Relaxed point defects in TlLa15O24 (R-3)

Each is one defect in a periodic cell, named by the atoms that it adds and removes. Nearby atoms may have rearranged, and its site needn't be the most stable one. Unless it was free, the lattice is the bulk crystal's, which may come from another functional.

One interstitial Tl atom (La30O48Tl3, charge +1), loosely relaxed in r2SCAN:
81
Lattice="7.9962 -4.6166 6.5791 -7.9962 -4.6166 6.5791 0 -9.2333 -6.5791" pbc="T T T"
Tl -0.004 -9.244 -4.875
La -3.989 -11.529 -3.273
La 3.985 -11.545 -3.274
La 0.013 -4.63 -3.272
O 1.835 -10.531 -2.698
O -2.037 -10.176 -2.698
O 0.207 -6.998 -2.696
O -3.862 -11.83 -0.866
O 4.183 -11.283 -0.868
O -0.312 -4.589 -0.867
O -0.209 -11.528 -0.587
O 2.093 -8.272 -0.59
O -1.877 -7.905 -0.588
La 4.179 -13.691 -0.159
La -5.945 -10.623 -0.16
La 1.973 -10.627 -0.17
La -2.188 -10.244 -0.17
La 0.224 -6.833 -0.17
La 1.775 -3.392 -0.16
La -0.014 -13.849 0.035
La -3.984 -6.915 0.034
La 4.004 -6.943 0.032
La -4.202 -13.937 0.26
La 6.177 -10.522 0.262
La -1.965 -3.244 0.262
O 2.13 -12.933 0.77
O -4.265 -9.229 0.77
O 2.141 -5.545 0.771
O 5.773 -12.711 1.195
O -5.904 -12.502 1.188
O 0.132 -2.503 1.198
O -1.752 -10.36 2.194
O 1.852 -10.192 2.194
O -0.091 -7.159 2.196
O -0.29 -13.733 2.453
O 4.045 -7.238 2.453
O -3.746 -6.732 2.453
O -3.629 -13.857 2.588
O 5.822 -10.067 2.592
O -2.184 -3.781 2.591
La 0.244 -15.967 3.044
La -5.949 -6.075 3.045
La 5.715 -5.659 3.047
La 1.744 -12.516 3.112
La -3.709 -9.103 3.111
La 1.975 -6.087 3.113
Tl 0.003 -9.236 3.301
La -1.958 -12.383 3.523
La 3.707 -9.357 3.523
La -1.743 -5.968 3.523
La -5.664 -12.774 3.559
La 5.898 -12.37 3.561
La -0.23 -2.564 3.562
O 2.146 -14.724 4.037
O -5.823 -8.345 4.036
O 3.685 -4.632 4.037
O 3.716 -11.723 4.211
O -4.012 -11.208 4.208
O 0.3 -4.776 4.212
O 0.098 -11.312 4.429
O -1.847 -8.282 4.43
O 1.758 -8.111 4.431
O -0.108 -16.345 5.464
O 6.223 -5.768 5.467
O -6.107 -5.587 5.465
O -2.132 -12.953 5.859
O 4.292 -9.224 5.859
O -2.151 -5.528 5.858
La -0.222 -11.666 6.777
La 2.223 -8.213 6.776
La -1.99 -7.825 6.776
O 1.878 -10.557 7.22
O -2.082 -10.198 7.221
O 0.212 -6.95 7.219
O 0.285 -13.935 7.437
O -4.21 -7.129 7.435
O 3.936 -6.64 7.435
O -0.2 -11.467 9.308
O 2.038 -8.293 9.313
O -1.83 -7.942 9.309
Tl 0.006 -9.227 12.032

One interstitial Tl atom (La30O48Tl3, charge +2, atomic moments summing to 0.9 μB), loosely relaxed in r2SCAN:
81
Lattice="7.9962 -4.6166 6.5791 -7.9962 -4.6166 6.5791 0 -9.2333 -6.5791" pbc="T T T"
Tl -0.001 -9.235 -4.846
La -3.996 -11.541 -3.267
La 3.998 -11.545 -3.265
La 0.006 -4.619 -3.265
O 1.837 -10.529 -2.692
O -2.036 -10.176 -2.694
O 0.206 -7.001 -2.693
O -3.896 -11.837 -0.828
O 4.208 -11.311 -0.828
O -0.301 -4.556 -0.828
O -0.207 -11.527 -0.586
O 2.093 -8.272 -0.587
O -1.877 -7.906 -0.587
La 4.196 -13.7 -0.174
La -5.961 -10.635 -0.174
La 1.773 -3.371 -0.173
La 1.982 -10.635 -0.146
La -2.197 -10.248 -0.148
La 0.227 -6.823 -0.148
La -0.006 -13.854 0.034
La -3.993 -6.92 0.034
La 4.006 -6.933 0.032
La -4.202 -13.974 0.25
La 6.211 -10.507 0.248
La -2 -3.224 0.25
O 2.154 -12.942 0.78
O -4.284 -9.246 0.778
O 2.136 -5.517 0.78
O 5.993 -12.818 1.157
O -6.098 -12.635 1.154
O 0.11 -2.253 1.156
O -1.757 -10.353 2.197
O 1.848 -10.201 2.198
O -0.083 -7.156 2.197
O -0.293 -13.736 2.448
O 4.048 -7.239 2.449
O -3.747 -6.729 2.45
O -3.663 -13.837 2.571
O 5.821 -10.108 2.571
O -2.149 -3.76 2.572
La 0.242 -15.97 3.037
La -5.949 -6.073 3.039
La 5.716 -5.659 3.038
La 1.738 -12.52 3.122
La -3.71 -9.096 3.12
La 1.98 -6.088 3.122
Tl 0.003 -9.235 3.306
La -1.959 -12.378 3.513
La 3.703 -9.362 3.514
La -1.737 -5.967 3.513
La -5.666 -12.781 3.589
La 5.906 -12.37 3.59
La -0.233 -2.553 3.59
O 2.147 -14.731 4.062
O -5.829 -8.344 4.062
O 3.689 -4.628 4.062
O 3.723 -11.73 4.203
O -4.019 -11.21 4.202
O 0.302 -4.765 4.203
O 0.091 -11.314 4.423
O -1.844 -8.274 4.423
O 1.76 -8.116 4.424
O -0.105 -16.355 5.442
O 6.221 -5.768 5.442
O -6.106 -5.583 5.442
O -2.128 -12.96 5.853
O 4.294 -9.219 5.853
O -2.158 -5.528 5.852
La -0.218 -11.661 6.77
La 2.214 -8.214 6.771
La -1.989 -7.831 6.769
O 1.877 -10.555 7.214
O -2.078 -10.2 7.212
O 0.207 -6.953 7.211
O 0.292 -13.945 7.442
O -4.222 -7.131 7.441
O 3.936 -6.629 7.44
O -0.202 -11.479 9.303
O 2.049 -8.289 9.303
O -1.84 -7.934 9.301
Tl 0.005 -9.236 12.032

O in place of one La atom (La29O49Tl2, charge +1, atomic moments summing to 1.8 μB), loosely relaxed in r2SCAN:
80
Lattice="7.9962 -4.6166 6.5791 -7.9962 -4.6166 6.5791 0 -9.2333 -6.5791" pbc="T T T"
La -1.907 -7.8 -3.188
La 0.028 -4.662 -3.249
La -0.224 -11.638 -3.113
La 2.199 -8.2 -3.081
O 0.214 -6.998 -2.979
O 1.84 -10.558 -2.649
O -2.059 -10.13 -2.555
O -0.4 -4.15 -1.037
O 4.234 -11.362 -0.878
O -3.881 -11.847 -0.824
O -0.226 -11.567 -0.606
O 2.526 -8.501 -0.608
La 4.282 -13.687 -0.207
La -6.005 -10.701 -0.157
La 2.005 -10.675 -0.152
O -1.561 -7.695 -0.222
La 1.684 -3.339 -0.202
La -2.203 -10.366 -0.146
Tl -7.983 -13.841 0.011
La 3.957 -6.861 -0.007
O -0.34 -7.313 0.288
O -4.194 -9.203 0.722
O 2.158 -12.945 0.76
O 2.392 -5.315 0.893
O 6.12 -12.872 1.125
O -6.19 -12.744 1.087
O 0.059 -2.047 1.134
O -0.35 -7.175 1.628
O -1.697 -10.372 2.208
O 1.853 -10.273 2.23
O -0.279 -13.791 2.429
O -3.789 -6.663 2.449
O -3.704 -13.863 2.541
O 5.809 -10.14 2.505
O 4.086 -7.235 2.485
O -2.178 -3.675 2.57
La 2.054 -6.019 3.048
La 1.774 -12.592 3.128
La -3.711 -9.066 3.083
La 5.8 -5.653 3.128
La 3.979 -16.125 3.295
La 3.968 -2.322 3.265
Tl 0.015 -9.424 3.412
La -2.008 -12.45 3.5
La 3.747 -9.391 3.455
La -1.816 -5.84 3.498
O -5.795 -8.326 4.038
O 3.676 -4.658 4.046
O 2.13 -14.771 4.081
O -4.063 -11.204 4.101
O 0.267 -4.748 4.065
O 3.845 -11.792 4.219
O -1.748 -8.198 4.295
O 1.618 -8.11 4.284
O 0.127 -11.448 4.431
O -0.08 -16.383 5.491
O 6.215 -5.673 5.48
O -6.163 -5.582 5.472
O -2.105 -12.953 5.809
O 4.21 -9.187 5.806
O -2.166 -5.514 5.777
La 3.914 -11.454 6.614
La 0.002 -4.645 6.579
La 2.172 -8.181 6.748
La -2.022 -7.824 6.743
La -1.75 -15.142 6.755
La -0.234 -11.704 6.785
La 5.985 -7.741 6.751
La -4.296 -4.781 6.786
O 1.881 -10.533 7.179
O -2.098 -10.2 7.157
O 0.167 -6.969 7.187
O 0.328 -13.933 7.404
O -4.21 -7.112 7.398
O 3.866 -6.588 7.43
O -0.198 -11.485 9.22
O 2.079 -8.254 9.224
O -1.89 -7.932 9.219
La 1.955 -10.628 9.723
La 0.205 -6.833 9.704

O in place of one La atom (La29O49Tl2, charge -1), loosely relaxed in r2SCAN:
80
Lattice="7.9962 -4.6166 6.5791 -7.9962 -4.6166 6.5791 0 -9.2333 -6.5791" pbc="T T T"
La -0.236 -11.642 -3.113
La -1.893 -7.78 -3.148
La 2.206 -8.197 -3.039
O 0.223 -6.984 -2.99
O 1.837 -10.589 -2.686
O -2.059 -10.121 -2.592
O -0.378 -4.101 -1.079
O 4.243 -11.356 -0.887
O -3.887 -11.825 -0.842
O 2.517 -8.481 -0.704
O -0.227 -11.558 -0.619
La 4.266 -13.682 -0.201
La -6.005 -10.691 -0.162
La 2.004 -10.618 -0.18
La 1.69 -3.353 -0.217
La -2.175 -10.3 -0.137
O -1.709 -7.795 -0.095
Tl -7.983 -13.84 0.021
La 3.942 -6.864 -0.02
O -0.367 -7.496 0.448
O -4.26 -9.209 0.726
O 2.154 -12.971 0.771
O 2.381 -5.3 0.902
O 6.113 -12.859 1.145
O -6.196 -12.751 1.065
O 0.066 -2.055 1.132
O -0.404 -7.44 1.89
O -1.769 -10.439 2.191
O 1.876 -10.256 2.211
O -0.287 -13.783 2.426
O -3.705 -13.864 2.54
O 5.813 -10.126 2.512
O 4.093 -7.247 2.47
O -3.793 -6.653 2.455
O -2.174 -3.689 2.556
La 2.03 -6.047 3.018
La 1.769 -12.572 3.102
La -3.699 -9.071 3.075
La 3.993 -16.12 3.291
Tl 0.004 -9.366 3.323
La -7.954 -9.262 3.316
La 3.954 -2.33 3.254
La -2.016 -12.441 3.495
La 3.739 -9.385 3.465
La -1.784 -5.875 3.46
O -5.782 -8.328 4.022
O 3.662 -4.67 4.047
O 2.128 -14.759 4.067
O -4.055 -11.181 4.103
O 0.283 -4.74 4.06
O 3.832 -11.791 4.204
O -1.786 -8.222 4.343
O 1.673 -8.107 4.321
O 0.112 -11.377 4.389
O -0.096 -16.376 5.485
O -6.15 -5.582 5.465
O 6.224 -5.65 5.475
O -2.1 -12.94 5.813
O 4.243 -9.189 5.808
O -2.149 -5.503 5.764
La 3.961 -11.469 6.609
La 0.018 -4.632 6.565
La 2.195 -8.187 6.743
La -2.006 -7.824 6.741
La 6 -7.731 6.74
La -1.751 -15.127 6.764
La -0.232 -11.663 6.763
La -4.279 -4.771 6.775
O 1.886 -10.523 7.185
O -2.03 -10.164 7.189
O 0.19 -6.963 7.195
O 0.314 -13.918 7.379
O -4.198 -7.091 7.394
O 3.876 -6.592 7.428
O -0.192 -11.478 9.217
O 2.078 -8.248 9.242
O -1.887 -7.916 9.244
La 1.967 -10.629 9.714
La -2.204 -10.265 9.678
La 0.207 -6.818 9.699

O in place of one La atom (La29O49Tl2, charge -3), loosely relaxed in r2SCAN:
80
Lattice="7.9962 -4.6166 6.5791 -7.9962 -4.6166 6.5791 0 -9.2333 -6.5791" pbc="T T T"
La -3.97 -11.544 -3.28
La -0.179 -11.626 -3.065
La -1.983 -7.814 -3.12
O 1.932 -10.524 -2.683
O -2.121 -10.147 -2.701
O 0.235 -6.933 -2.674
O 4.32 -11.281 -0.858
O -3.906 -11.858 -0.822
O -0.272 -4.528 -0.845
O -0.138 -11.156 -0.705
O 2.131 -8.276 -0.597
O -1.848 -7.892 -0.638
La 4.286 -13.684 -0.162
La -5.972 -10.675 -0.2
La -2.165 -10.261 -0.173
La 0.265 -6.831 -0.187
La 1.995 -10.683 -0.132
La 1.75 -3.29 -0.143
Tl 7.988 -13.84 0
La -4.337 -13.959 0.236
O 2.187 -5.518 0.716
O -4.295 -9.246 0.788
O 2.532 -12.748 0.99
O 6.219 -12.865 1.1
O -6.209 -12.679 1.142
O 0.078 -2.057 1.117
O -0.022 -7.197 2.136
O -1.788 -10.388 2.179
O 1.812 -10.147 2.229
O -3.655 -6.75 2.303
O 4.161 -7.235 2.44
O 5.884 -10.114 2.524
O -2.164 -3.71 2.505
O -3.693 -13.795 2.566
O -0.304 -13.846 2.907
La 1.722 -12.587 3.105
La -3.642 -9.059 3.102
La 2.043 -6.04 3.096
La -5.855 -6.006 3.151
La -3.96 -16.133 3.323
La -7.948 -9.201 3.295
Tl 0.054 -9.229 3.308
La -1.633 -5.88 3.39
La -5.747 -12.824 3.505
La -1.953 -12.389 3.503
La 3.741 -9.371 3.483
O 0.37 -4.606 3.66
O 2.227 -14.761 4.075
O 3.787 -11.747 4.126
O -5.784 -8.311 4.069
O 3.745 -4.621 4.07
O -4.075 -11.187 4.174
O -1.683 -8.303 4.369
O 1.871 -8.051 4.405
O 0.115 -11.252 4.451
O -3.37 -6.081 5.051
O -0.047 -16.385 5.478
O 6.234 -5.763 5.473
O -6.256 -5.562 5.5
O 4.347 -9.237 5.793
O -2.18 -5.484 5.776
O -2.107 -12.914 5.877
La 4.009 -11.557 6.55
La -3.963 -11.535 6.593
La -1.681 -15.129 6.744
La -1.996 -7.805 6.734
La -0.187 -11.595 6.786
La 2.212 -8.202 6.761
La 6.011 -7.768 6.778
O 1.922 -10.559 7.232
O -2.065 -10.162 7.205
O 0.151 -7.349 7.285
O 0.35 -13.891 7.436
O 3.938 -6.614 7.426
O -4.296 -7.13 7.558
O -0.127 -11.472 9.286
O 2.168 -8.304 9.287
O -1.882 -7.92 9.283
La 0.231 -6.826 9.644
La -2.17 -10.227 9.711

O in place of one La atom (La29O49Tl2, charge -5), loosely relaxed in r2SCAN:
80
Lattice="7.9962 -4.6166 6.5791 -7.9962 -4.6166 6.5791 0 -9.2333 -6.5791" pbc="T T T"
Tl -0.008 -9.245 -6.403
La -0.182 -11.695 -3.068
O 1.893 -10.505 -2.748
O -2.083 -10.14 -2.745
O 0.24 -6.976 -2.712
O -3.864 -11.848 -0.891
O 4.256 -11.238 -0.919
O -0.278 -4.59 -0.897
O -0.147 -11.132 -0.717
O 2.136 -8.262 -0.61
O -1.846 -7.892 -0.622
La 4.205 -13.711 -0.173
La 1.991 -10.666 -0.176
La -2.17 -10.262 -0.214
La 0.268 -6.833 -0.219
La -3.985 -6.936 -0.013
La -4.278 -13.921 0.218
La -1.961 -3.209 0.204
O 2.189 -5.547 0.715
O -4.274 -9.218 0.75
O 2.396 -12.758 0.886
O 5.737 -12.654 1.186
O -5.867 -12.41 1.201
O 0.126 -2.5 1.17
O -0.021 -7.207 2.119
O -1.787 -10.409 2.152
O 1.838 -10.124 2.213
O -3.666 -6.759 2.339
O 4.141 -7.234 2.43
O -3.631 -13.824 2.589
O 5.889 -10.029 2.607
O -2.199 -3.762 2.559
O -0.283 -13.788 2.807
La 1.737 -12.569 3.044
La 0.23 -16.005 3.077
La -3.651 -9.087 3.066
La 2.029 -6.043 3.083
La -5.86 -6.018 3.188
La -3.97 -16.136 3.306
La -7.938 -9.212 3.289
Tl 0.067 -9.237 3.301
La -3.968 -2.305 3.284
La -1.626 -5.903 3.419
La -5.706 -12.799 3.481
La -1.931 -12.397 3.509
La 5.981 -12.408 3.451
La 3.761 -9.35 3.515
O 0.36 -4.672 3.765
O 2.261 -14.708 4
O -5.761 -8.367 4.002
O 3.697 -4.598 4.006
O 3.773 -11.721 4.144
O -4.035 -11.183 4.186
O -1.68 -8.345 4.363
O 1.876 -8.044 4.423
O 0.132 -11.26 4.454
O -3.257 -6.102 5.143
O -0.1 -16.015 5.431
O 5.977 -5.963 5.434
O -6.003 -5.701 5.498
O 4.321 -9.259 5.831
O -2.058 -5.477 5.828
O -2.108 -12.897 5.882
La 1.995 -15.228 6.351
La -6.195 -7.923 6.416
La -3.958 -11.536 6.591
La -1.987 -7.811 6.748
La -1.757 -15.134 6.765
La -0.187 -11.598 6.807
La 2.205 -8.203 6.797
O 1.918 -10.56 7.232
O -2.063 -10.164 7.21
O 0.154 -7.355 7.289
O 0.345 -13.846 7.464
O 3.892 -6.629 7.458
O -4.246 -7.158 7.558
O -0.129 -11.449 9.308
O 2.137 -8.312 9.327
O -1.859 -7.922 9.316
La -2.189 -10.238 9.737

O in place of one La atom (La29O49Tl2, charge -2, atomic moments summing to 0.9 μB), loosely relaxed in r2SCAN:
80
Lattice="7.9962 -4.6166 6.5791 -7.9962 -4.6166 6.5791 0 -9.2333 -6.5791" pbc="T T T"
La -0.179 -11.638 -3.069
La 2.244 -8.205 -3.058
La -1.989 -7.821 -3.116
O 1.931 -10.534 -2.683
O -2.114 -10.154 -2.691
O 0.227 -6.942 -2.663
O 4.333 -11.287 -0.88
O -3.894 -11.879 -0.8
O -0.272 -4.531 -0.837
O -0.14 -11.16 -0.711
O 2.128 -8.278 -0.597
O -1.841 -7.893 -0.632
La 4.288 -13.684 -0.155
La -5.969 -10.673 -0.193
La -2.162 -10.257 -0.172
La 0.272 -6.833 -0.203
La 1.741 -3.308 -0.153
La 1.997 -10.691 -0.132
Tl 7.976 -13.844 -0.004
La -4.39 -13.944 0.28
O 2.188 -5.515 0.73
O -4.294 -9.25 0.784
O 2.554 -12.737 1.001
O 6.222 -12.868 1.102
O 0.092 -2.051 1.11
O -6.205 -12.674 1.157
O -0.01 -7.251 2.128
O -1.778 -10.352 2.201
O 1.803 -10.15 2.232
O -3.682 -6.735 2.316
O 4.169 -7.238 2.448
O 5.887 -10.12 2.527
O -2.157 -3.724 2.497
O -3.7 -13.796 2.57
O -0.311 -13.836 2.95
La 1.727 -12.586 3.101
La -3.674 -9.061 3.084
La 2.063 -6.053 3.097
La -5.905 -6.012 3.133
La -3.963 -16.14 3.326
La -7.952 -9.211 3.3
Tl 0.051 -9.23 3.305
La -1.601 -5.904 3.303
La -3.967 -2.32 3.305
La -1.968 -12.379 3.507
La 3.745 -9.384 3.485
O 0.368 -4.63 3.613
O 2.231 -14.763 4.082
O 3.787 -11.75 4.132
O -5.785 -8.301 4.075
O 3.744 -4.623 4.07
O -4.079 -11.182 4.175
O 0.1 -11.205 4.446
O -1.729 -8.242 4.37
O 1.851 -8.068 4.4
O -3.32 -6.008 5.037
O -0.044 -16.394 5.492
O 6.227 -5.768 5.475
O -6.246 -5.563 5.505
O -2.198 -5.439 5.721
O 4.343 -9.231 5.792
O -2.101 -12.907 5.872
La 4.01 -11.557 6.55
La -3.968 -11.539 6.594
La -1.684 -15.128 6.752
La -0.185 -11.606 6.79
La 2.218 -8.2 6.761
La -1.957 -7.836 6.781
La 6.009 -7.766 6.774
O 1.913 -10.555 7.226
O -2.054 -10.152 7.209
O 0.157 -7.323 7.295
O 0.349 -13.897 7.434
O 3.942 -6.617 7.425
O -4.248 -7.118 7.5
O -0.146 -11.486 9.274
O 2.167 -8.311 9.281
O -1.878 -7.924 9.276
La -2.167 -10.234 9.726
La 0.243 -6.82 9.664

O in place of one Tl atom (La30O49Tl, charge +1, atomic moments summing to 1.8 μB), loosely relaxed in r2SCAN:
80
Lattice="7.9962 -4.6166 6.5791 -7.9962 -4.6166 6.5791 0 -9.2333 -6.5791" pbc="T T T"
La -1.989 -7.834 -3.036
O -2.057 -10.176 -2.763
O 1.872 -10.561 -2.654
O 0.179 -6.987 -2.667
O -3.886 -11.843 -0.927
O -0.354 -4.561 -0.907
O 4.163 -11.371 -0.763
O -1.881 -7.91 -0.685
O -0.238 -11.496 -0.62
O 2.067 -8.253 -0.589
La 1.918 -10.589 -0.156
La -2.238 -10.257 -0.208
La 0.211 -6.801 -0.18
La -0.102 -13.832 0.03
O 7.125 -13.813 0.012
La 3.973 -6.898 0.002
La -4.284 -13.957 0.205
La -1.952 -3.262 0.279
O -4.286 -9.215 0.709
O 2.056 -12.918 0.78
O 2.126 -5.535 0.753
O 6.268 -13.123 0.863
O -5.874 -12.418 1.213
O 0.121 -2.536 1.185
O -1.777 -10.369 2.155
O 1.833 -10.186 2.205
O -0.119 -7.153 2.18
O -0.318 -13.742 2.448
O -3.765 -6.736 2.41
O 5.821 -10.252 2.47
O 4.091 -7.233 2.451
O -2.184 -3.792 2.525
O -3.67 -13.891 2.623
La 0.23 -16.015 3.095
La 1.703 -12.519 3.135
La -3.757 -9.113 3.06
La 1.953 -6.102 3.08
La -5.983 -6.034 3.107
La -3.99 -16.151 3.3
Tl -0.029 -9.234 3.292
La -5.77 -12.813 3.482
La -1.998 -12.381 3.49
La 3.738 -9.392 3.473
La -1.776 -5.967 3.511
La -0.19 -2.47 3.472
O 2.201 -14.716 3.97
O -5.867 -8.397 3.976
O 3.779 -11.763 4.128
O 3.7 -4.699 4.1
O -4.064 -11.232 4.174
O 0.299 -4.747 4.192
O 0.066 -11.302 4.416
O -1.881 -8.3 4.407
O 1.76 -8.129 4.38
O -0.157 -15.914 5.366
O -5.761 -5.766 5.39
O -2.159 -12.908 5.844
O 4.308 -9.226 5.814
O 6.404 -5.417 5.757
O -2.179 -5.533 5.851
La 1.963 -15.266 6.363
La -6.224 -7.925 6.385
La 3.937 -4.469 6.364
La 3.98 -11.537 6.577
La -1.758 -15.042 6.681
La 2.201 -8.217 6.735
La -0.219 -11.624 6.773
La -2.013 -7.818 6.769
O 1.863 -10.543 7.173
O 0.193 -6.944 7.167
O -2.093 -10.183 7.277
O 0.29 -13.848 7.448
O 3.96 -6.612 7.355
O -4.216 -7.186 7.518
O 2.08 -8.279 9.222
O -0.261 -11.483 9.327
O -1.859 -7.953 9.27
La -2.228 -10.242 9.617
La -0.004 -13.868 9.846
La 3.992 -6.94 9.86

O in place of one Tl atom (La30O49Tl, charge -1), loosely relaxed in r2SCAN:
80
Lattice="7.9962 -4.6166 6.5791 -7.9962 -4.6166 6.5791 0 -9.2333 -6.5791" pbc="T T T"
La -1.997 -7.844 -3.087
O 1.855 -10.533 -2.669
O -2.049 -10.179 -2.746
O 0.175 -6.991 -2.685
O -3.87 -11.826 -0.932
O -0.363 -4.553 -0.935
O 4.135 -11.338 -0.795
O -1.867 -7.906 -0.688
O -0.231 -11.494 -0.611
O 2.069 -8.246 -0.583
La 1.927 -10.584 -0.169
La -2.229 -10.247 -0.22
La 0.214 -6.781 -0.205
La -0.086 -13.827 0.024
La 3.991 -6.916 0.018
La -4.293 -13.938 0.202
La -1.912 -3.168 0.263
O -4.265 -9.189 0.699
O 2.151 -5.556 0.734
O 2.057 -12.9 0.78
O 6.048 -13.081 0.902
O -5.821 -12.383 1.222
O 0.199 -2.695 1.221
O -1.764 -10.364 2.156
O 1.846 -10.172 2.205
O -0.126 -7.137 2.165
O -0.312 -13.727 2.44
O -3.745 -6.732 2.407
O 5.811 -10.243 2.474
O 4.102 -7.227 2.471
O -2.192 -3.78 2.529
O -3.645 -13.888 2.641
La -3.749 -9.111 3.048
La 0.24 -16.002 3.103
La 1.713 -12.515 3.126
La 1.954 -6.089 3.063
La -5.97 -6.043 3.126
La -4.005 -16.136 3.294
Tl -0.021 -9.225 3.289
La -5.752 -12.791 3.46
La -1.989 -12.387 3.503
La 3.752 -9.381 3.483
La -1.772 -5.945 3.514
La -0.191 -2.474 3.455
O 2.222 -14.702 3.929
O -5.869 -8.435 3.92
O 3.673 -4.668 4.046
O 3.78 -11.753 4.131
O -4.039 -11.217 4.189
O 0.304 -4.749 4.192
O 0.073 -11.298 4.426
O -1.872 -8.288 4.407
O 1.765 -8.115 4.375
O -0.129 -15.86 5.348
O -5.681 -5.798 5.362
O 6.227 -5.449 5.669
O 4.323 -9.202 5.814
O -2.159 -5.522 5.849
O -2.15 -12.916 5.851
La 3.964 -4.48 6.345
La 1.966 -15.253 6.362
La -6.18 -7.929 6.352
La 4.012 -11.517 6.573
La -1.758 -15.107 6.676
La 2.212 -8.22 6.747
La -0.224 -11.632 6.787
La -2.001 -7.807 6.777
O 6.801 -4.989 6.952
O 1.875 -10.554 7.162
O 0.206 -6.941 7.158
O -2.086 -10.175 7.288
O 0.288 -13.847 7.45
O 3.907 -6.619 7.38
O -4.19 -7.181 7.515
O 2.072 -8.286 9.229
O -0.255 -11.477 9.326
O -1.856 -7.934 9.269
La -2.211 -10.22 9.677
La -0.011 -13.869 9.836
La 3.994 -6.933 9.849

O in place of one Tl atom (La30O49Tl, charge -3), loosely relaxed in r2SCAN:
80
Lattice="7.9962 -4.6166 6.5791 -7.9962 -4.6166 6.5791 0 -9.2333 -6.5791" pbc="T T T"
La -1.979 -7.809 -3.023
O 1.871 -10.551 -2.72
O -2.035 -10.17 -2.695
O 0.265 -6.996 -2.674
O 4.232 -11.306 -0.992
O -3.849 -11.837 -0.923
O -0.283 -4.611 -0.903
O -0.197 -11.506 -0.624
O 2.127 -8.297 -0.61
O -1.843 -7.923 -0.594
La 2.028 -10.674 -0.242
La -2.2 -10.275 -0.203
La 0.272 -6.825 -0.205
La -3.992 -6.928 0.018
La -4.248 -13.954 0.173
La 6.182 -10.537 0.202
La -1.924 -3.208 0.182
O 2.084 -12.988 0.605
O -4.262 -9.239 0.731
O 2.174 -5.555 0.712
O 6.043 -12.893 1.088
O -5.821 -12.432 1.194
O 0.169 -2.587 1.193
O 4.714 -12.422 1.569
O 1.92 -10.216 2.142
O -1.724 -10.401 2.163
O -0.075 -7.182 2.16
O -0.239 -13.738 2.397
O 4.062 -7.267 2.384
O -3.728 -6.748 2.428
O -3.586 -13.883 2.573
O -2.187 -3.774 2.594
O 5.905 -10.049 2.655
La 1.863 -12.568 2.996
La 1.993 -6.09 3.044
La 0.23 -16.008 3.12
La -3.705 -9.13 3.064
La -5.951 -6.043 3.128
La 5.784 -5.689 3.083
Tl 0.047 -9.275 3.265
La -7.95 -9.245 3.279
La -3.976 -2.306 3.267
La -5.711 -12.826 3.434
La -0.203 -2.468 3.434
La -1.917 -12.435 3.496
La 3.779 -9.381 3.514
La -1.737 -5.953 3.485
O 3.64 -4.619 3.921
O 2.221 -14.715 3.956
O -5.79 -8.417 3.97
O -3.995 -11.252 4.143
O 0.308 -4.752 4.132
O 3.748 -11.721 4.237
O 0.178 -11.361 4.364
O -1.812 -8.311 4.376
O 1.787 -8.123 4.384
O 5.852 -6.076 5.325
O -0.18 -15.869 5.369
O -5.708 -5.772 5.37
O -2.122 -12.947 5.84
O -2.129 -5.55 5.806
O 4.296 -9.257 5.859
La 4.216 -4.593 6.275
La 1.949 -15.283 6.361
La -6.188 -7.91 6.364
La -3.967 -11.544 6.559
La -0.017 -4.624 6.555
La -1.966 -7.844 6.748
La -0.182 -11.682 6.75
La 2.225 -8.226 6.766
O -2.034 -10.212 7.143
O 1.884 -10.554 7.182
O 0.221 -6.968 7.158
O -4.152 -7.199 7.433
O 3.877 -6.646 7.443
O 0.322 -13.89 7.465
O -0.17 -11.493 9.245
O -1.816 -7.958 9.236
O 2.07 -8.287 9.257
La -3.967 -6.94 9.817

O in place of one Tl atom (La30O49Tl, charge -5), loosely relaxed in r2SCAN:
80
Lattice="7.9962 -4.6166 6.5791 -7.9962 -4.6166 6.5791 0 -9.2333 -6.5791" pbc="T T T"
La -1.975 -7.821 -3.015
O 1.879 -10.548 -2.723
O -2.032 -10.178 -2.7
O 0.255 -6.989 -2.681
O 4.258 -11.34 -0.994
O -3.891 -11.847 -0.941
O -0.272 -4.568 -0.923
O -0.186 -11.47 -0.594
O 2.086 -8.306 -0.585
O -1.817 -7.952 -0.577
La 2.07 -10.691 -0.22
La -2.243 -10.309 -0.188
La 0.266 -6.772 -0.189
La -3.99 -6.931 0.016
La -4.254 -13.93 0.199
La 6.171 -10.572 0.228
La -1.905 -3.212 0.206
O 2.115 -13.038 0.56
O 2.225 -5.507 0.648
O -4.328 -9.221 0.665
O 6.099 -12.96 1.084
O -5.842 -12.416 1.206
O 0.197 -2.58 1.206
O 4.773 -12.466 1.552
O -2.054 -10.657 2.101
O 2.317 -10.368 2.076
O -0.158 -6.742 2.093
O 4.108 -7.234 2.342
O -0.249 -13.799 2.353
O -3.785 -6.716 2.385
O -3.618 -13.906 2.597
O -2.19 -3.736 2.614
O 5.92 -10.067 2.664
La 1.922 -12.58 3.006
La 1.962 -6.015 3.033
La 0.227 -16.012 3.101
La -3.761 -9.179 3.051
La -5.958 -6.034 3.106
Tl 0.033 -9.266 3.276
La -7.955 -9.242 3.276
La -5.723 -12.819 3.452
La -1.9 -12.506 3.501
La 3.819 -9.319 3.518
La -1.819 -5.926 3.5
La -0.192 -2.464 3.453
O 2.225 -14.748 3.941
O -5.827 -8.401 3.949
O 3.663 -4.6 3.904
O -4.045 -11.279 4.182
O 0.302 -4.694 4.176
O 3.803 -11.739 4.253
O 0.243 -11.793 4.441
O -2.216 -8.149 4.442
O 2.129 -7.827 4.468
O 5.865 -6.106 5.302
O -0.199 -15.88 5.351
O -5.697 -5.746 5.355
O -2.17 -13.003 5.897
O 4.362 -9.28 5.921
O -2.143 -5.476 5.877
La 1.924 -15.278 6.339
La -6.171 -7.893 6.341
La 4.228 -4.616 6.256
La -3.969 -11.552 6.556
La -0.01 -4.62 6.558
La -0.179 -11.732 6.736
La -2.009 -7.824 6.736
La 2.268 -8.196 6.759
O 1.858 -10.533 7.147
O -2.005 -10.204 7.109
O 0.214 -7 7.13
O 0.306 -13.931 7.483
O -4.179 -7.166 7.454
O 3.921 -6.636 7.465
O -0.171 -11.495 9.25
O -1.819 -7.96 9.24
O 2.07 -8.284 9.266
La -2.209 -10.306 9.639
La -3.965 -6.945 9.824
La 4.017 -6.919 9.846
